Relaxed surfaces of NiV2O6 (Pbcn)

Miller indices refer to the conventional cell with roughly a = 13.2 Å, b = 5.4 Å, c = 4.8 Å. A slab's termination, or an adsorbate's site, needn't be the most stable one. Unless it was free, the lattice is the bulk crystal's, which may come from another functional.

A (010) slab (8 Ni, 48 O and 16 V atoms, net moment 16 μB), relaxed in r2SCAN+U:
72
Lattice="4.7879 0 0 0 13.3807 0 0 0 24.4542" pbc="T T F"
O 1.753 1.888 6.547
O 0.641 11.493 6.547
O 4.3 3.391 7.35
O 2.738 5.585 7.348
O 4.444 7.796 7.348
O 2.882 9.99 7.35
V 0.929 2.389 7.803
Ni 1.197 6.69 7.769
V 1.465 10.992 7.803
V 3.511 4.588 8.401
V 3.671 8.793 8.401
Ni 3.591 0 8.729
O 0.379 1.019 8.71
O 2.015 12.362 8.71
O 1.982 3.436 8.783
O 0.412 9.945 8.783
O 0.229 5.417 8.874
O 2.165 7.963 8.874
O 2.669 5.419 10.04
O 4.513 7.962 10.04
O 2.835 1.147 10.157
O 4.377 3.38 10.188
O 2.805 10.001 10.188
O 4.347 12.234 10.157
Ni 1.197 0 10.307
V 1.217 4.523 10.47
V 1.177 8.858 10.47
V 3.641 2.182 11.233
V 3.541 11.199 11.233
Ni 3.591 6.69 11.328
O 1.952 3.311 11.517
O 0.464 5.584 11.533
O 1.93 7.797 11.533
O 0.442 10.07 11.517
O 0.285 1.287 11.632
O 2.109 12.094 11.632
O 2.679 1.287 12.823
O 4.503 12.094 12.823
O 4.346 3.311 12.937
O 2.858 5.584 12.921
O 4.324 7.797 12.921
O 2.836 10.07 12.937
Ni 1.197 6.69 13.126
V 1.247 2.182 13.221
V 1.147 11.199 13.221
V 3.611 4.523 13.984
V 3.571 8.858 13.984
Ni 3.591 0 14.147
O 0.441 1.147 14.297
O 1.983 3.38 14.266
O 0.411 10.001 14.266
O 1.953 12.234 14.297
O 0.275 5.419 14.414
O 2.119 7.962 14.414
O 2.623 5.417 15.581
O 4.559 7.963 15.581
Ni 1.197 0 15.725
O 2.773 1.019 15.744
O 4.376 3.436 15.671
O 2.806 9.945 15.671
O 4.409 12.362 15.744
V 1.117 4.588 16.053
V 1.277 8.793 16.053
V 3.323 2.389 16.651
Ni 3.591 6.69 16.685
V 3.859 10.992 16.651
O 1.906 3.391 17.105
O 0.344 5.585 17.106
O 2.05 7.796 17.106
O 0.488 9.99 17.105
O 4.147 1.888 17.907
O 3.035 11.493 17.907

A (310) slab (12 Ni, 72 O and 24 V atoms, net moment 24 μB), relaxed in r2SCAN+U:
108
Lattice="4.7879 0 0 0 21.3158 0 0 0 24.2496" pbc="T T F"
O 1.098 4.131 6.527
O 1.296 14.789 6.527
O 1.531 1.413 6.939
O 1.745 9.102 6.91
O 0.863 12.071 6.939
O 0.649 19.759 6.91
V 1.077 2.989 7.624
Ni 1.42 7.423 7.648
V 1.317 13.647 7.624
Ni 0.974 18.081 7.648
V 1.033 10.438 7.717
V 1.361 21.095 7.717
O 2.89 6.296 8.125
O 4.332 9.884 8.145
O 4.292 16.954 8.125
O 2.85 20.542 8.145
O 4.208 2.756 8.188
O 2.974 13.413 8.188
O 1.93 3.587 9.093
O 0.464 14.245 9.093
O 0.497 0.101 9.165
O 0.324 7.293 9.231
O 1.897 10.759 9.165
O 2.07 17.951 9.231
V 3.628 6.396 9.606
V 3.554 17.054 9.606
V 3.548 2.718 9.858
O 4.372 4.837 9.911
Ni 3.549 9.968 9.922
V 3.634 13.376 9.858
O 2.81 15.495 9.911
Ni 3.633 20.626 9.922
O 2.852 1.209 10.016
O 2.688 8.146 10.027
O 4.33 11.867 10.016
O 4.494 18.804 10.027
O 0.253 2.501 10.733
O 1.975 5.874 10.683
O 2.141 13.159 10.733
O 0.419 16.532 10.683
O 0.471 9.4 10.89
O 1.923 20.057 10.89
Ni 1.176 0.677 10.984
V 1.221 4.316 10.965
V 1.234 7.921 11.007
Ni 1.217 11.335 10.984
V 1.173 14.974 10.965
V 1.16 18.578 11.007
O 2.691 3.441 11.451
O 4.491 14.099 11.451
O 4.391 7.004 11.656
O 2.791 17.662 11.656
O 2.862 10.489 11.794
O 4.32 21.147 11.794
O 0.468 4.474 12.456
O 1.926 15.132 12.456
O 1.997 7.959 12.593
O 0.397 18.617 12.593
O 2.097 0.864 12.798
O 0.297 11.522 12.798
V 3.628 7.043 13.243
V 3.554 17.701 13.243
Ni 3.611 3.629 13.265
V 3.615 10.647 13.285
Ni 3.57 14.287 13.265
V 3.567 21.305 13.285
O 2.865 5.564 13.36
O 4.317 16.222 13.36
O 4.535 1.804 13.517
O 2.647 12.462 13.517
O 4.369 9.089 13.567
O 2.813 19.747 13.567
O 1.936 3.097 14.234
O 0.294 6.817 14.223
O 0.458 13.754 14.234
O 2.1 17.475 14.223
Ni 1.155 4.996 14.328
O 1.978 10.126 14.338
Ni 1.239 15.653 14.328
O 0.416 20.784 14.338
V 1.24 1.587 14.392
V 1.154 12.245 14.392
V 1.234 8.567 14.644
V 1.16 19.225 14.644
O 2.718 7.671 15.018
O 4.464 18.329 15.018
O 4.29 4.204 15.084
O 2.891 14.862 15.084
O 2.858 0.718 15.156
O 4.324 11.376 15.156
O 0.58 1.55 16.062
O 1.938 5.079 16.104
O 0.496 8.667 16.125
O 1.814 12.208 16.062
O 0.456 15.737 16.104
O 1.898 19.325 16.125
V 3.427 4.526 16.533
V 3.755 15.184 16.533
V 3.711 1.316 16.625
Ni 3.814 7.54 16.602
V 3.471 11.974 16.625
Ni 3.368 18.198 16.602
O 3.257 2.892 17.311
O 4.139 5.862 17.34
O 3.925 13.55 17.311
O 3.043 16.52 17.34
O 3.69 0.174 17.723
O 3.492 10.832 17.723

A (111) slab (12 Ni, 72 O and 24 V atoms, net moment 24 μB), relaxed in r2SCAN+U:
108
Lattice="7.3154 0 0 3.1337 13.8617 0 0 0 25.4078" pbc="T T F"
O 6.963 6.933 7.288
O 9.676 11.995 7.535
O 1.722 2.387 7.684
O 4.926 13.466 7.692
O 7.746 13.77 7.779
Ni 3.073 1.035 7.863
Ni 8.397 8.046 7.887
O 4.412 6.184 7.974
O 7.36 4.484 8.249
V 6.264 5.82 8.354
O 2.563 9.21 8.37
O 7.025 11.324 8.439
V 3.742 12.543 8.424
V 8.259 12.497 8.682
O 6.529 2.245 8.963
V 0.996 2.987 9.037
O 1.946 6.695 8.961
O 4.467 11.082 9.134
O 4.936 4.281 9.204
V 3.28 5.634 9.19
O 7.374 8.912 9.309
O 3.944 1.8 9.484
O 2.331 4.178 9.533
O 10.15 13.453 9.514
V 6.163 10.058 9.586
V 3.071 9.726 9.848
V 5.28 2.798 9.943
O 6.527 6.499 9.884
O 4.851 8.889 9.98
O 9.21 11.091 10.192
O 1.359 1.754 10.257
O 7.677 13.051 10.384
Ni 8.23 7.366 10.595
Ni 3.048 0.63 10.758
O 3.767 6.082 10.792
O 6.94 3.876 10.938
O 2.457 8.622 11
O 6.506 10.797 11.054
Ni 0.161 0.461 11.237
Ni 5.308 7.308 11.257
O 4.949 13.049 11.36
O 5.813 1.618 11.491
O 4.248 3.648 11.699
O 1.364 5.745 11.727
V 8.382 11.934 11.718
O 6.987 8.266 11.939
O 4.007 10.565 11.966
V 3.003 4.777 12.092
V 7.318 4.689 12.328
O 9.643 12.848 12.3
V 5.239 11.714 12.375
O 6.082 5.835 12.538
O 3.359 1.433 12.56
O 1.793 3.548 12.707
O 8.656 10.314 12.701
O 7.09 12.429 12.848
O 4.367 8.026 12.87
V 5.21 2.148 13.033
O 0.806 1.013 13.107
V 3.131 9.173 13.08
V 7.446 9.084 13.316
O 6.442 3.297 13.442
O 3.462 5.595 13.469
V 2.067 1.928 13.69
O 9.085 8.117 13.681
O 6.201 10.214 13.708
O 4.636 12.243 13.917
O 5.5 0.813 14.048
Ni 5.141 6.554 14.151
Ni 10.288 13.4 14.17
O 3.943 3.065 14.354
O 7.992 5.24 14.408
O 3.509 9.986 14.47
O 6.682 7.78 14.616
Ni 7.401 13.232 14.649
Ni 2.219 6.496 14.812
O 2.772 0.811 15.024
O 1.239 2.77 15.216
O 9.09 12.107 15.151
O 5.598 4.973 15.428
O 3.922 7.363 15.524
V 5.169 11.064 15.465
V 7.378 4.136 15.56
V 4.286 3.804 15.822
O 0.299 0.409 15.894
O 8.118 9.684 15.875
O 6.505 12.062 15.924
O 3.075 4.95 16.099
V 7.17 8.228 16.217
O 5.513 9.58 16.204
O 5.982 2.78 16.274
O 8.503 7.167 16.447
V 9.453 10.875 16.371
O 3.92 11.617 16.445
V 2.19 1.365 16.725
V 6.707 1.318 16.984
O 3.424 2.538 16.969
O 7.886 4.651 17.037
V 4.185 8.042 17.054
O 3.089 9.378 17.159
O 6.037 7.677 17.434
Ni 2.052 5.816 17.521
Ni 7.376 12.827 17.544
O 2.703 0.092 17.629
O 5.523 0.396 17.715
O 8.727 11.474 17.724
O 0.773 1.867 17.872
O 3.486 6.929 18.12

A (011) slab (12 Ni, 72 O and 24 V atoms, net moment 24 μB), relaxed in r2SCAN+U:
108
Lattice="7.3154 0 0 0 13.3807 0 0 0 26.9083" pbc="T T F"
O 5.911 1.299 7.317
Ni 7.241 13.33 7.65
O 5.975 11.883 7.857
O 1.451 12.14 7.86
O 3.424 10.389 8.043
O 3.374 1.759 8.197
V 5.245 2.06 8.655
O 6.312 3.408 8.828
O 0.665 5.665 8.81
V 4.802 11.141 8.784
O 0.906 0.991 9.017
V 2.005 11.136 9.031
O 0.781 9.923 9.088
Ni 2.171 6.736 9.316
V 2.233 2.002 9.486
O 3.666 7.894 9.518
O 3.869 12.282 9.616
O 5.536 9.907 9.825
O 5.61 0.998 9.945
O 3.93 3.273 9.857
V 7.264 4.675 9.932
O 1.301 3.391 10.02
O 5.462 5.37 10.06
Ni 7.31 0.079 10.549
O 1.116 7.813 10.533
V 7.223 8.997 10.505
O 1.438 12.056 10.578
O 2.889 5.584 10.72
V 4.252 4.563 10.912
V 4.129 8.732 10.864
O 2.965 10.128 10.856
O 2.715 1.248 10.993
Ni 4.364 0.046 11.181
O 5.912 7.963 11.166
O 0.234 5.473 11.458
O 5.876 3.308 11.636
O 6.041 12.26 11.553
O 0.255 10.044 11.77
O 0.355 1.373 11.985
Ni 1.893 6.56 12.117
O 3.485 7.9 12.203
V 2.119 11.296 12.167
O 3.211 3.371 12.439
O 3.397 12.292 12.534
V 1.987 2.166 12.58
O 4.762 5.388 12.675
Ni 6.335 6.642 12.679
O 5.052 10.015 12.702
O 5.063 1.062 12.783
V 6.279 2.252 12.833
V 6.315 11.223 12.861
O 0.675 7.742 13.184
O 0.848 12.041 13.157
O 0.761 3.236 13.445
O 2.378 9.927 13.463
O 2.464 1.051 13.725
O 2.291 5.351 13.751
V 4.139 4.533 14.047
O 5.391 7.752 14.125
V 4.175 8.942 14.075
O 5.403 3.325 14.206
O 5.692 12.078 14.233
Ni 4.119 13.332 14.23
V 1.152 8.856 14.328
O 7.057 5.602 14.375
O 7.243 10.061 14.47
O 6.969 1.209 14.705
V 1.02 4.605 14.741
Ni 1.246 13.25 14.792
O 2.784 8.063 14.923
O 2.884 3.354 15.139
O 4.578 9.998 15.272
O 4.414 5.569 15.355
O 2.905 12.163 15.45
O 4.543 1.272 15.742
Ni 6.09 6.737 15.728
O 0.423 7.938 15.915
V 6.326 2.041 16.045
V 6.202 11.253 15.996
O 0.174 3.437 16.052
O 0.25 12.275 16.188
O 1.701 5.365 16.33
O 2.023 1.123 16.376
V 3.231 2.306 16.403
Ni 3.144 6.769 16.359
O 4.993 12.06 16.848
O 1.838 10.081 16.889
O 4.844 7.688 16.963
V 3.19 11.365 16.977
O 4.918 3.217 17.084
O 6.524 9.963 17.051
O 6.585 5.592 17.292
O 6.789 1.203 17.391
V 0.906 8.692 17.423
Ni 0.968 0.046 17.592
O 2.358 3.233 17.82
V 1.134 4.445 17.878
O 2.233 7.682 17.891
V 5.653 4.45 18.124
O 4.142 10.098 18.081
O 2.474 12.356 18.098
V 5.209 8.75 18.253
O 7.08 8.45 18.711
O 7.03 3.698 18.865
O 1.687 5.45 19.048
O 4.479 5.193 19.051
Ni 3.213 6.64 19.258
O 4.543 7.989 19.591
